Relaxed surfaces of Mg3Se5Al2Te2Li2 (P-3m1)

Miller indices refer to the conventional cell with roughly a = 4.0 Å, c = 23.5 Å. A slab's termination, or an adsorbate's site, needn't be the most stable one. Unless it was free, the lattice is the bulk crystal's, which may come from another functional.

A (0001) slab (2 Al, 2 Li, 3 Mg, 5 Se and 2 Te atoms), relaxed in r2SCAN+rVV10 with the first 7 atoms held:
14
Lattice="4.0336 0 0 -2.0168 3.4932 0 0 0 34.871" pbc="T T F"
Mg 2.017 1.164 12.558
Se 0 2.329 14.104
Li 0 0 14.871
Te 0 0 17.852
Al 2.017 1.164 19.103
Se 2.017 1.164 21.399
Mg 0 0 22.781
Li 0 0 7.16
Se 2.017 1.164 7.927
Mg 0 2.329 9.475
Se 0 0 11.017
Se 0 2.329 24.163
Al 0 2.329 26.46
Te 0 0 27.715

A (10-11) slab (12 Al, 12 Li, 18 Mg, 30 Se and 12 Te atoms), relaxed in r2SCAN+rVV10 with the first 34 atoms held:
84
Lattice="8.0672 0 0 2.0168 23.7892 0 0 0 24.686" pbc="T T F"
Al 4.034 2.955 10.58
Al 8.067 2.955 10.58
Se 2.017 11.125 10.615
Se 6.05 11.125 10.615
Al 4.034 19.296 10.651
Al 8.067 19.296 10.651
Se 4.034 21.568 10.988
Se 8.067 21.568 10.988
Li 2.017 14.939 11.182
Li 6.05 14.939 11.182
Mg 4.034 9.428 11.541
Mg 8.067 9.428 11.541
Te 2.017 17.887 11.619
Te 6.05 17.887 11.619
Se 4.034 14.009 12.221
Se 8.067 14.009 12.221
Mg 2.017 22.763 12.343
Mg 6.05 22.763 12.343
Se 2.017 7.728 12.465
Se 6.05 7.728 12.465
Te 4.034 3.85 13.067
Te 8.067 3.85 13.067
Mg 2.017 12.309 13.145
Mg 6.05 12.309 13.145
Li 4.034 6.798 13.505
Li 8.067 6.798 13.505
Se 2.017 0.17 13.698
Se 6.05 0.17 13.698
Al 2.017 2.442 14.035
Al 6.05 2.442 14.035
Se 4.034 10.612 14.071
Se 8.067 10.612 14.071
Al 2.017 18.783 14.106
Al 6.05 18.783 14.106
Li 8.06 13.729 7.238
Se 8.066 11.25 7.335
Se 2.014 22.562 7.284
Se 6.054 22.562 7.282
Li 4.032 14.897 7.615
Al 1.999 20.391 7.805
Al 6.068 20.392 7.807
Te 4.033 18.734 7.983
Te 8.068 18.697 7.989
Mg 1.7 9.683 8.486
Mg 6.371 9.678 8.489
Se 1.993 14.439 8.702
Se 6.064 14.43 8.714
Se 4.035 8.45 8.867
Mg 4.036 23.316 8.999
Mg 8.064 23.324 9
Se 8.073 7.914 9.236
Te 2.022 4.08 9.441
Te 6.046 4.079 9.44
Mg 8.073 12.728 9.767
Mg 4.02 12.959 9.871
Li 2.185 6.954 10.014
Li 5.896 6.959 10.043
Se 4.032 0.629 10.305
Se 8.069 0.633 10.298
Se 2.018 21.109 14.381
Se 6.049 21.105 14.388
Li 8.221 14.779 14.643
Li 3.865 14.784 14.672
Mg 2.031 8.778 14.815
Mg 6.044 9.01 14.919
Te 4.028 17.657 15.245
Te 8.072 17.658 15.246
Se 6.044 13.824 15.45
Mg 4.031 22.211 15.687
Mg 8.07 22.203 15.686
Se 2.016 13.288 15.819
Se 4.057 7.299 15.984
Se 8.054 7.307 15.972
Mg 4.35 12.054 16.2
Mg 7.747 12.059 16.197
Te 2.017 3.004 16.703
Te 6.05 3.04 16.697
Al 4.051 1.346 16.881
Al 8.05 1.346 16.879
Li 2.018 6.841 17.071
Li 6.057 8.008 17.448
Se 6.052 10.488 17.351
Se 2.013 22.965 17.404
Se 6.054 22.965 17.402

A (21-32) slab (16 Al, 16 Li, 24 Mg, 40 Se and 16 Te atoms), relaxed in r2SCAN+rVV10 with the first 44 atoms held:
112
Lattice="10.6719 0 0 -3.0491 23.6791 0 0 0 25.2687" pbc="T T F"
Se -0.762 11.251 10.666
Mg 3.049 23.09 10.666
Mg 1.525 9.668 10.932
Li -0.762 15.082 11.096
Al 7.623 19.337 11.131
Te 6.098 4.31 11.216
Se 3.811 8.083 11.197
Se 8.385 0.735 11.258
Se 1.525 14.271 11.448
Te -0.762 18.044 11.429
Se 7.623 21.619 11.387
Al 8.385 3.017 11.514
Li 6.098 7.272 11.548
Mg 3.811 12.686 11.713
Se 6.098 11.103 11.978
Mg -0.762 22.943 11.978
Mg 8.385 9.521 12.244
Li 6.098 14.935 12.408
Al 3.811 19.189 12.443
Te 2.287 4.163 12.528
Se 0 7.936 12.509
Se 4.574 0.588 12.57
Te 6.098 17.897 12.741
Se 3.811 21.472 12.699
Al 4.574 2.87 12.826
Se 8.385 14.123 12.76
Li 2.287 7.125 12.86
Mg 0 12.538 13.025
Se 2.287 10.956 13.29
Mg 6.098 22.796 13.29
Mg 4.574 9.374 13.556
Li 2.287 14.788 13.72
Te 9.147 4.016 13.84
Se 6.861 7.789 13.821
Al 0 19.042 13.755
Se 0.762 0.441 13.882
Se 0 21.324 14.011
Al 0.762 2.723 14.138
Se 4.574 13.976 14.072
Te 2.287 17.749 14.053
Li 9.147 6.977 14.173
Mg 6.861 12.391 14.337
Se 9.147 10.809 14.602
Mg 2.287 22.648 14.602
Te 0.205 18.881 7.2
Li 0.407 15.452 7.329
Se -2.217 22.465 7.269
Se 2.535 14.364 7.457
Al -1.867 20.258 7.673
Li 7.223 14.025 8.003
Se 6.801 11.524 8.134
Te 2.862 4.517 8.308
Mg 4.467 12.897 8.325
Se 5.265 1.039 8.525
Se 4.566 22.133 8.527
Mg -0.089 23.508 8.482
Se 0.562 8.492 8.59
Te 7.001 18.536 8.619
Mg 9.03 9.79 8.76
Se -1.26 14.52 8.774
Al 4.858 19.97 8.994
Al 4.749 3.134 9.244
Li 2.554 7.32 9.178
Mg 0.959 13.061 9.2
Mg 6.885 23.183 9.411
Se 3.071 11.264 9.567
Te 9.665 4.335 9.688
Li 3.142 15.221 9.706
Al 0.738 19.416 9.682
Mg 5.453 9.889 9.827
Se 7.486 8.151 9.866
Se 5.527 14.553 10.027
Te 3.141 18.277 10.006
Se 1.378 1.011 10.097
Al 1.324 3.379 10.092
Se 0.777 21.709 10.143
Li -0.82 7.213 10.205
Mg 7.689 12.805 10.499
Mg 0.696 9.254 14.77
Se 7.608 0.351 15.126
Li -1.467 14.847 15.063
Se 2.858 7.506 15.242
Al 7.061 18.68 15.176
Se 7.008 21.049 15.172
Te 5.245 3.783 15.262
Mg 2.932 12.171 15.442
Se 0.899 13.908 15.403
Al 7.647 2.644 15.587
Li 5.243 6.839 15.563
Te -1.28 17.725 15.581
Se 5.314 10.795 15.702
Mg -1.549 22.556 15.858
Al 3.636 18.926 16.025
Mg 7.426 8.999 16.069
Li 5.831 14.739 16.09
Al 3.527 2.089 16.275
Se 9.645 7.54 16.495
Mg -0.645 12.269 16.508
Te 1.384 3.523 16.65
Se 7.823 13.568 16.679
Se 3.12 21.021 16.744
Se 0.77 23.605 16.742
Mg 5.425 22.231 16.787
Mg 3.918 9.162 16.943
Te 5.523 17.542 16.961
Se 1.584 10.535 17.135
Li 1.162 8.034 17.266
Al 10.252 1.801 17.596
Se 5.85 7.695 17.811
Li 7.978 6.607 17.94
Se 7.553 23.273 17.999
Te 8.18 3.179 18.069

A (21-33) slab (16 Al, 16 Li, 24 Mg, 40 Se and 16 Te atoms), relaxed in r2SCAN+rVV10 with the first 47 atoms held:
112
Lattice="10.6719 0 0 0.7623 23.8624 0 0 0 25.7915" pbc="T T F"
Li 9.147 6.485 10.82
Li 2.287 14.309 10.798
Mg 6.098 22.328 10.809
Se 4.574 13.479 11.104
Al 10.672 18.555 11.066
Mg 6.861 11.882 11.282
Te 2.287 17.248 11.292
Se 10.672 20.82 11.447
Se 9.147 10.288 11.46
Se 8.385 23.618 11.472
Te 5.336 3.327 11.627
Mg 0.762 8.693 11.637
Se 3.049 7.096 11.815
Al 7.623 2.02 11.853
Li 5.336 6.266 12.122
Li 9.147 14.09 12.1
Mg 2.287 22.109 12.111
Se 0.762 13.26 12.406
Al 6.861 18.336 12.368
Mg 3.049 11.663 12.584
Te 9.147 17.029 12.594
Se 6.861 20.6 12.749
Se 5.336 10.068 12.762
Se 4.574 23.399 12.774
Te 1.525 3.108 12.929
Mg 7.623 8.474 12.939
Se 9.91 6.877 13.117
Al 3.811 1.801 13.155
Li 1.525 6.047 13.424
Li 5.336 13.87 13.402
Mg 9.147 21.89 13.413
Se 7.623 13.041 13.708
Al 3.049 18.117 13.67
Mg 9.91 11.444 13.886
Te 5.336 16.809 13.896
Se 1.525 9.849 14.064
Se 3.049 20.381 14.051
Se 0.762 23.18 14.076
Te 8.385 2.889 14.231
Mg 3.811 8.255 14.241
Se 6.098 6.658 14.419
Al 10.672 1.582 14.457
Li 8.385 5.828 14.726
Li 1.525 13.651 14.704
Mg 5.336 21.671 14.715
Se 3.811 12.822 15.01
Al 9.91 17.897 14.972
Te 3.195 18.331 7.118
Se 0.813 21.97 7.376
Al 1.2 19.754 7.665
Li 10.2 14.303 8.147
Se 1.724 13.527 8.444
Te 10.027 17.999 8.504
Se 7.599 21.51 8.628
Te 2.087 3.707 8.738
Mg 2.951 22.894 8.663
Se 4.495 0.226 8.763
Se 6.004 10.731 8.909
Li 6.346 13.265 8.949
Al 7.828 19.323 9.012
Se 10.478 7.703 9.186
Mg 3.631 12.005 9.188
Mg 8.259 8.965 9.454
Al 3.976 2.276 9.593
Al 3.778 18.717 9.609
Mg 9.93 22.504 9.565
Li 1.779 6.463 9.746
Se 8.562 13.672 9.756
Te 6.168 17.521 9.889
Te 8.9 3.494 10.147
Mg 10.853 12.124 10.159
Se 3.817 20.987 10.207
Se 0.606 0.111 10.349
Se 2.297 10.313 10.368
Al 0.544 2.476 10.456
Se 6.731 7.259 10.487
Mg 4.686 8.976 10.56
Mg 6.301 11.309 15.16
Se 10.009 20.2 15.229
Se 8.392 9.548 15.273
Te 1.573 16.783 15.32
Se 7.582 23.069 15.302
Mg 10.647 8.057 15.428
Te 4.468 2.611 15.634
Se 2.146 6.352 15.811
Al 6.868 1.458 15.907
Al 6.613 17.92 15.958
Mg 1.522 21.551 15.977
Li 4.507 5.616 16.115
Li 8.429 13.663 16.054
Mg 2.114 10.982 16.215
Se 10.754 12.651 16.285
Se 4.594 9.653 16.494
Al 2.754 0.87 16.564
Mg 6.699 7.753 16.717
Te 8.539 16.55 16.759
Se 6.115 19.987 16.773
Mg 8.405 21.226 16.918
Se 3.815 22.55 16.916
Te 0.61 2.28 17.006
Se 8.919 6.273 17.07
Mg 9.297 10.888 17.308
Li 4.805 12.187 17.345
Mg 3.2 7.909 17.608
Se 7.161 12.236 17.614
Al 9.477 0.524 17.877
Li 0.436 6.73 17.872
Se 0.845 9.235 17.877
Se 10.58 22.163 18.158
Te 7.398 1.869 18.416
Li 7.236 5.237 18.436
Se 5.123 6.389 18.393

A (12-31) slab (16 Al, 16 Li, 24 Mg, 40 Se and 16 Te atoms), relaxed in r2SCAN+rVV10 with the first 45 atoms held:
112
Lattice="10.6719 0 0 -3.8114 23.5684 0 0 0 26.6161" pbc="T T F"
Li -0.762 15.819 11.115
Se -0.762 11.969 11.331
Li -0.762 8.12 11.547
Se 1.525 15.077 11.597
Se 3.811 22.386 11.628
Te -0.762 5.144 11.714
Al 3.811 20.093 11.756
Mg 1.525 10.453 11.857
Mg 9.91 0.222 11.99
Mg 3.811 13.559 12.123
Al 1.525 3.919 12.223
Te 6.098 18.868 12.266
Se 1.525 1.626 12.352
Se 3.811 8.935 12.383
Li 6.098 15.893 12.433
Se 6.098 12.043 12.649
Li 6.098 8.194 12.865
Se -2.287 15.151 12.915
Se 0 22.46 12.946
Te 6.098 5.218 13.032
Al 0 20.167 13.075
Mg 8.385 10.527 13.175
Mg 6.098 0.296 13.308
Mg 0 13.633 13.441
Al 8.385 3.993 13.541
Te 2.287 18.942 13.584
Se 8.385 1.7 13.67
Se 0 9.009 13.701
Li 2.287 15.967 13.751
Se 2.287 12.117 13.967
Li 2.287 8.267 14.183
Se 4.574 15.225 14.234
Se 6.861 22.534 14.264
Te 2.287 5.292 14.35
Al 6.861 20.241 14.393
Mg 4.574 10.601 14.493
Mg 2.287 0.37 14.626
Mg 6.861 13.707 14.76
Al 4.574 4.067 14.86
Te -1.525 19.016 14.902
Se 4.574 1.774 14.988
Se 6.861 9.083 15.019
Li -1.525 16.041 15.069
Se -1.525 12.191 15.285
Li 9.147 8.341 15.501
Li 0.237 14.931 7.167
Se 4.637 22.534 7.411
Te -0.161 4.848 7.479
Se 2.473 14.339 7.657
Te 7.076 18.986 7.967
Se 2.202 1.335 8.179
Al 5.005 20.434 8.173
Mg 10.563 0.194 8.438
Al 1.638 3.509 8.547
Mg 4.563 13.156 8.708
Li 7.143 15.99 8.749
Se 0.779 22.428 8.67
Te 6.693 4.941 8.793
Se 6.787 11.703 8.797
Se -1.386 14.896 8.927
Mg 6.892 0.06 9.433
Al 8.986 3.994 9.392
Te 3.17 18.933 9.386
Al 1.016 20.399 9.558
Se 0.539 8.965 9.674
Mg 8.95 10.244 9.659
Mg 0.988 13.411 9.692
Li 3.015 15.698 9.651
Se 9.009 1.65 9.842
Se 5.387 15.134 10.214
Te 3.008 4.965 10.293
Li 2.623 8.069 10.343
Se 3.119 11.785 10.259
Al -3.064 19.949 10.333
Se -3.02 22.28 10.379
Mg 3.078 0.231 10.544
Al 5.443 3.901 10.733
Mg 5.51 10.459 10.744
Mg 7.659 13.449 10.685
Te -0.667 18.861 10.82
Se 5.329 1.573 11.012
Se 7.545 8.747 11.114
Se 0.87 15.362 15.537
Se 3.218 22.446 15.457
Al 0.571 3.793 15.682
Mg 0.708 10.702 15.72
Mg 9.136 0.511 15.875
Te 9.043 5.172 15.896
Mg 2.934 13.681 15.88
Al 3.214 20.111 15.88
Li 5.841 16.345 16.116
Se 2.904 9.046 16.433
Se 5.304 12.384 16.356
Te 5.571 19.238 16.407
Se 0.803 1.731 16.517
Al -0.167 20.513 16.662
Mg 5.455 0.26 16.907
Li 5.309 8.292 16.948
Se 7.822 15.224 16.923
Mg 7.392 10.665 16.99
Mg -0.622 13.911 16.952
Se -0.698 22.695 17.023
Al 7.183 3.646 17.085
Te 5.137 5.114 17.206
Se -1.028 9.307 17.691
Te 1.669 19.211 17.746
Mg 3.933 10.964 17.849
Se 1.586 12.334 17.827
Se 7.58 1.554 17.879
Li 1.205 9.828 18.339
Se 5.846 9.712 18.968
Li 8.058 9.077 19.454

A (21-31) slab (16 Al, 16 Li, 24 Mg, 40 Se and 16 Te atoms), relaxed in r2SCAN+rVV10 with the first 47 atoms held:
112
Lattice="10.6719 0 0 3.8114 23.5684 0 0 0 25.9545" pbc="T T F"
Li 2.287 7.528 10.885
Se 4.574 0.985 10.959
Al 4.574 3.278 11.087
Se 2.287 11.377 11.101
Al 10.672 19.477 11.115
Se 10.672 21.77 11.243
Li 12.959 15.227 11.317
Mg 4.574 9.812 11.454
Te 12.959 18.203 11.484
Se 4.574 14.436 11.713
Se 6.861 8.245 11.807
Mg 12.959 23.125 11.76
Te 9.147 4.478 12.036
Mg 6.861 12.869 12.066
Li 9.147 7.454 12.203
Se 0.762 0.911 12.277
Al 0.762 3.204 12.406
Se 9.147 11.303 12.419
Al 6.861 19.403 12.433
Li 9.147 15.153 12.635
Se 6.861 21.696 12.562
Mg 11.434 9.738 12.772
Te 9.147 18.129 12.802
Se 11.434 14.362 13.032
Se 3.049 8.171 13.125
Mg 9.147 23.051 13.078
Te 5.336 4.404 13.355
Mg 3.049 12.795 13.385
Li 5.336 7.38 13.522
Se 7.623 0.837 13.595
Al 7.623 3.13 13.724
Se 5.336 11.229 13.738
Al 13.721 19.329 13.751
Se 13.721 21.622 13.88
Li 5.336 15.079 13.954
Mg 7.623 9.664 14.091
Te 5.336 18.055 14.12
Se 7.623 14.288 14.35
Se 9.91 8.097 14.443
Mg 5.336 22.977 14.397
Te 1.525 4.33 14.673
Mg 9.91 12.721 14.703
Li 1.525 7.306 14.84
Se 3.811 0.763 14.913
Al 3.811 3.056 15.042
Se 12.196 11.155 15.056
Al 9.91 19.255 15.069
Se 11.491 22.373 7.078
Te 3.249 18.805 7.209
Li 3.46 15.405 7.549
Al 11.842 20.192 7.608
Se 5.586 14.317 7.722
Te 9.723 4.652 7.826
Se 1.437 1.09 8.105
Mg 13.613 23.471 8.228
Li 10.273 14.003 8.292
Se 7.642 22.12 8.329
Se 9.849 11.509 8.554
Al 0.87 3.205 8.726
Mg 7.513 12.9 8.672
Te 10.04 18.53 8.661
Se 12.464 14.529 9.028
Al 7.9 19.991 8.956
Se 3.617 8.548 9.136
Te 5.855 4.491 9.191
Mg 9.95 23.219 9.18
Mg 12.056 9.854 9.253
Mg 4.015 13.105 9.537
Al 8.213 3.574 9.626
Al 3.775 19.483 9.661
Se 8.241 1.2 9.785
Li 5.593 7.343 9.813
Li 6.189 15.291 9.925
Se 6.124 11.33 9.997
Te 6.176 18.36 10.047
Se 3.838 21.797 10
Mg 8.5 9.969 10.344
Se 8.581 14.649 10.275
Mg 6.119 23.273 10.321
Se 10.562 8.249 10.491
Te 2.224 4.476 10.625
Mg 10.738 12.924 10.857
Se 10.026 21.565 15.074
Li 12.209 15.272 15.298
Mg 3.771 9.628 15.551
Se 3.894 14.362 15.626
Te 12.256 18.225 15.572
Mg 12.221 23.004 15.658
Al 10.48 2.699 15.82
Se 6.041 7.887 15.809
Mg 5.941 12.615 15.808
Se 8.32 11.203 16.131
Al 6.603 19.367 16.05
Te 8.28 4.061 16.187
Li 8.41 7.28 16.308
Li 8.9 15.196 16.305
Se 10.719 0.568 16.449
Mg 10.438 9.543 16.527
Se 6.124 21.505 16.663
Mg 8.452 22.687 16.718
Mg 2.434 12.752 16.87
Se 10.863 14.012 16.972
Te 8.548 18.102 16.998
Se 2.142 7.965 17.117
Al 6.441 2.419 17.226
Li 4.287 6.863 17.16
Te 4.345 3.805 17.511
Mg 6.859 9.697 17.528
Se 4.643 11.159 17.589
Se 6.821 0.255 17.788
Se 8.952 8.388 18.444
Li 11.19 7.756 18.868

A (12-33) slab (16 Al, 16 Li, 24 Mg, 40 Se and 16 Te atoms), relaxed in r2SCAN+rVV10 with the first 47 atoms held:
112
Lattice="10.6719 0 0 -0.7623 23.8624 0 0 0 27.3179" pbc="T T F"
Te 3.049 5.3 11.539
Se 1.525 15.378 11.627
Se 9.91 12.26 11.706
Se 7.623 9.141 11.785
Te 6.098 19.22 11.873
Al 5.336 4.139 12.18
Se 0 22.865 12.152
Li 9.91 8.458 12.346
Mg 3.811 13.928 12.318
Mg 3.049 0.438 12.357
Mg 1.525 10.812 12.396
Li 6.098 16.281 12.368
Al 0 20.6 12.534
Se 5.336 1.874 12.562
Te 9.91 5.519 12.841
Se 8.385 15.598 12.929
Se 6.098 12.479 13.008
Se 3.811 9.361 13.087
Te 2.287 19.439 13.175
Al 1.525 4.358 13.482
Se 6.861 23.084 13.454
Li 6.098 8.677 13.648
Mg 0 14.147 13.62
Mg 9.91 0.657 13.659
Mg 8.385 11.031 13.698
Li 2.287 16.5 13.67
Al 6.861 20.819 13.836
Se 1.525 2.093 13.864
Te 6.098 5.738 14.143
Se 4.574 15.817 14.231
Se 2.287 12.698 14.31
Se 0 9.58 14.389
Te 9.147 19.659 14.477
Al 8.385 4.577 14.784
Se 3.049 23.303 14.756
Li 2.287 8.896 14.95
Mg 6.861 14.366 14.922
Mg 6.098 0.877 14.961
Mg 4.574 11.25 15
Li 9.147 16.72 14.972
Al 3.049 21.039 15.138
Se 8.385 2.312 15.166
Te 2.287 5.957 15.445
Se 0.762 16.036 15.533
Se 9.147 12.917 15.612
Se 6.861 9.799 15.691
Te 5.336 19.878 15.779
Li 0.329 14.86 7.2
Te 3.679 4.509 7.388
Se 2.538 14.298 7.776
Se 0.797 22.535 7.961
Li 7.169 14.288 8.409
Se 6.013 1.1 8.455
Al 5.485 3.309 8.629
Te 10.508 4.778 8.674
Mg 2.932 23.858 8.84
Te 3.209 19.041 8.897
Al 1.157 20.522 8.941
Mg 4.457 13.191 9.02
Se 9.416 14.83 8.976
Se 6.811 11.838 9.177
Se 7.606 22.489 9.281
Al 2.12 3.878 9.359
Li 3.074 15.947 9.616
Mg 0.992 13.579 9.85
Mg -0.756 23.821 9.84
Se 2.138 1.604 10.066
Te 6.811 5.004 10.163
Mg 9.058 10.413 10.172
Se 5.48 15.251 10.216
Te 10.005 19.155 10.332
Se 0.574 9.081 10.391
Al 7.803 20.557 10.386
Al 9.223 3.948 10.697
Se 3.101 11.934 10.668
Mg 6.882 0.258 10.916
Se 3.832 22.604 10.931
Li 9.905 16.062 11.018
Li 2.661 8.27 11.149
Mg 7.683 13.7 11.113
Al 3.753 20.278 11.119
Se 9.13 1.659 11.228
Mg 5.504 10.733 11.267
Al 4.384 4.412 15.597
Mg 2.859 14.448 16.049
Se -0.588 23.378 15.98
Mg 2.286 1.162 16.179
Mg 0.676 11.456 16.216
Li 5.705 16.85 16.206
Li 9.175 8.93 16.31
Se 5.277 13.249 16.638
Al -0.558 21.083 16.632
Se 4.606 2.479 16.69
Al 0.442 4.584 16.927
Se 7.815 16.091 16.928
Te 8.991 5.943 16.954
Se 2.915 9.935 17.103
Mg 10.011 14.769 17.143
Mg 9.292 1.084 17.238
Te 1.76 20.197 17.199
Mg 7.439 11.619 17.447
Al 6.709 21.584 17.352
Se 6.181 23.796 17.473
Li 5.303 9.392 17.686
Se 0.766 2.571 17.951
Se 1.571 13.336 18.151
Se 9.658 10.329 18.294
Mg 3.921 12.022 18.306
Te 8.534 20.399 18.57
Li 1.213 10.889 18.915
Se 5.882 10.951 19.537
Li 8.071 10.257 20.068

A (11-22) slab (12 Al, 12 Li, 18 Mg, 30 Se and 12 Te atoms), relaxed in r2SCAN+rVV10 with the first 30 atoms held:
84
Lattice="6.9864 0 0 0 23.8746 0 0 0 25.9248" pbc="T T F"
Te 3.493 3.837 10.814
Te 0 17.653 11.136
Li 3.493 6.774 11.317
Al 4.658 18.886 11.347
Se 1.164 7.53 11.447
Mg 5.822 9.054 11.708
Se 4.658 21.15 11.735
Se 3.493 10.574 11.969
Mg 0 22.512 11.969
Se 2.329 -0.001 12.202
Mg 1.164 12.095 12.229
Se 5.822 13.618 12.49
Al 2.329 2.263 12.59
Li 3.493 14.375 12.62
Te 0 3.496 12.801
Te 3.493 17.312 13.123
Li 0 6.433 13.305
Al 1.164 18.545 13.335
Se 4.658 7.19 13.435
Mg 2.329 8.713 13.696
Se 1.164 20.809 13.723
Se 0 10.234 13.956
Mg 3.493 22.171 13.956
Mg 4.658 11.754 14.217
Se 5.822 23.533 14.19
Se 2.329 13.278 14.478
Al 5.822 1.922 14.578
Li 0 14.034 14.608
Te 3.493 3.155 14.789
Te 0 16.971 15.111
Te 0.187 18.543 6.898
Li 3.072 8.867 7.091
Se 0.798 8.389 7.477
Se 4.777 22.075 7.544
Al 5.222 19.866 7.756
Se 2.266 0.661 8.05
Se 3.505 11.169 8.093
Mg 5.8 9.696 8.302
Se 6.185 14.047 8.397
Mg 0.03 23.177 8.389
Te 6.844 4.093 8.522
Mg 1.32 12.617 8.711
Li 4.06 15.047 8.662
Al 1.907 2.696 8.998
Te 3.623 18.137 9.004
Al 1.165 19.147 9.201
Li 6.939 6.95 9.278
Se 4.513 7.772 9.363
Mg 2.254 9.303 9.739
Se 1.247 21.405 9.815
Mg 3.501 22.89 9.875
Se 0.041 10.911 10.194
Mg 4.745 12.467 10.177
Se 5.752 0.408 10.332
Se 2.515 14.145 10.402
Al 5.868 2.728 10.49
Li 0.054 14.747 10.583
Li 3.44 6.061 15.342
Al 4.611 18.08 15.435
Se 0.978 6.663 15.523
Se 4.728 20.4 15.593
Mg 5.735 8.341 15.747
Se 3.452 9.897 15.73
Mg 6.979 21.793 16.05
Se 2.246 23.277 16.11
Mg 1.239 11.505 16.186
Se 5.967 13.036 16.561
Li 3.541 13.858 16.647
Al 2.328 1.661 16.724
Te 6.857 2.671 16.921
Al 1.586 18.112 16.927
Mg 2.174 8.19 17.214
Li 6.42 5.761 17.263
Te 3.636 16.715 17.402
Se 4.295 6.761 17.528
Mg 3.463 21.505 17.536
Mg 4.679 11.112 17.623
Se 6.974 9.639 17.831
Se 1.227 20.147 17.875
Al 5.257 0.942 18.168
Se 2.695 12.419 18.448
Se 5.703 22.608 18.381
Li 0.421 11.941 18.834
Te 3.307 2.264 19.026

A (21-30) slab (16 Al, 16 Li, 24 Mg, 40 Se and 16 Te atoms), relaxed in r2SCAN+rVV10 with the first 52 atoms held:
112
Lattice="10.6719 0 0 0 23.5314 0 0 0 26.6429" pbc="T T F"
Se 0 8.677 11.121
Mg 0 13.309 11.121
Al 0 19.853 11.121
Se 0 22.15 11.121
Mg 2.287 0 11.561
Te 2.287 4.93 11.561
Li 2.287 7.91 11.561
Se 2.287 11.766 11.561
Li 2.287 15.621 11.561
Te 2.287 18.602 11.561
Se 4.574 1.382 12.001
Al 4.574 3.678 12.001
Mg 4.574 10.223 12.001
Se 4.574 14.854 12.001
Se 6.861 8.677 12.441
Mg 6.861 13.309 12.441
Al 6.861 19.853 12.441
Se 6.861 22.15 12.441
Mg 9.147 0 12.881
Te 9.147 4.93 12.881
Li 9.147 7.91 12.881
Se 9.147 11.766 12.881
Li 9.147 15.621 12.881
Te 9.147 18.602 12.881
Se 0.762 1.382 13.321
Al 0.762 3.678 13.321
Mg 0.762 10.223 13.321
Se 0.762 14.854 13.321
Se 3.049 8.677 13.762
Mg 3.049 13.309 13.762
Al 3.049 19.853 13.762
Se 3.049 22.15 13.762
Mg 5.336 0 14.202
Te 5.336 4.93 14.202
Li 5.336 7.91 14.202
Se 5.336 11.766 14.202
Li 5.336 15.621 14.202
Te 5.336 18.602 14.202
Se 7.623 1.382 14.642
Al 7.623 3.678 14.642
Mg 7.623 10.223 14.642
Se 7.623 14.854 14.642
Se 9.91 8.677 15.082
Mg 9.91 13.309 15.082
Al 9.91 19.853 15.082
Se 9.91 22.15 15.082
Mg 1.525 0 15.522
Te 1.525 4.93 15.522
Li 1.525 7.91 15.522
Se 1.525 11.766 15.522
Li 1.525 15.621 15.522
Te 1.525 18.602 15.522
Se 0.808 22.524 6.936
Te 3.239 18.965 7.248
Te 2.894 4.858 7.303
Al 1.162 20.375 7.575
Se 5.248 1.307 7.811
Li 3.433 15.617 7.816
Mg 2.932 0.15 8.017
Se 5.541 14.486 8.029
Se 7.639 22.329 8.186
Al 4.685 3.456 8.299
Li 10.249 14.261 8.537
Te 9.751 4.893 8.641
Te 10.037 18.773 8.723
Al 7.894 20.243 8.933
Se 9.838 11.764 8.961
Mg 7.488 13.155 9.041
Mg 9.935 23.509 8.992
Al 1.376 3.912 9.18
Se 1.758 14.783 9.32
Se 1.386 1.545 9.494
Se 3.632 8.837 9.737
Al 3.763 19.778 9.663
Mg 1.443 10.187 9.755
Mg 3.988 13.387 9.923
Se 3.834 22.106 9.88
Mg 6.118 0.076 10.103
Te 6.057 4.816 10.126
Te 6.165 18.683 10.115
Li 6.167 15.618 10.154
Li 5.693 7.882 10.375
Al 8.495 3.736 10.511
Se 6.146 11.64 10.469
Se 8.564 14.993 10.534
Se 8.37 1.396 10.66
Mg 8.555 10.334 10.874
Al 3.614 3.379 15.408
Mg 3.755 10.255 15.873
Se 3.935 14.916 15.97
Al 6.599 20.035 16.066
Se 3.83 1.29 16.174
Mg 5.978 13.215 16.207
Se 5.949 8.553 16.488
Li 8.934 15.883 16.534
Se 8.346 11.888 16.59
Se 6.096 22.201 16.565
Mg 8.4 23.487 16.614
Al 10.362 3.333 16.755
Te 8.23 4.656 17.009
Li 8.353 7.777 16.959
Mg 10.445 10.152 17.139
Te 8.533 18.796 17.067
Mg 2.421 13.394 17.285
Se 0.179 14.664 17.324
Se 10.657 1.181 17.47
Se 2.016 8.733 17.763
Mg 6.974 10.392 18.009
Se 4.629 11.748 18.069
Li 4.254 9.215 18.432
Se 8.894 9.087 19.054
Li 0.431 8.429 19.516
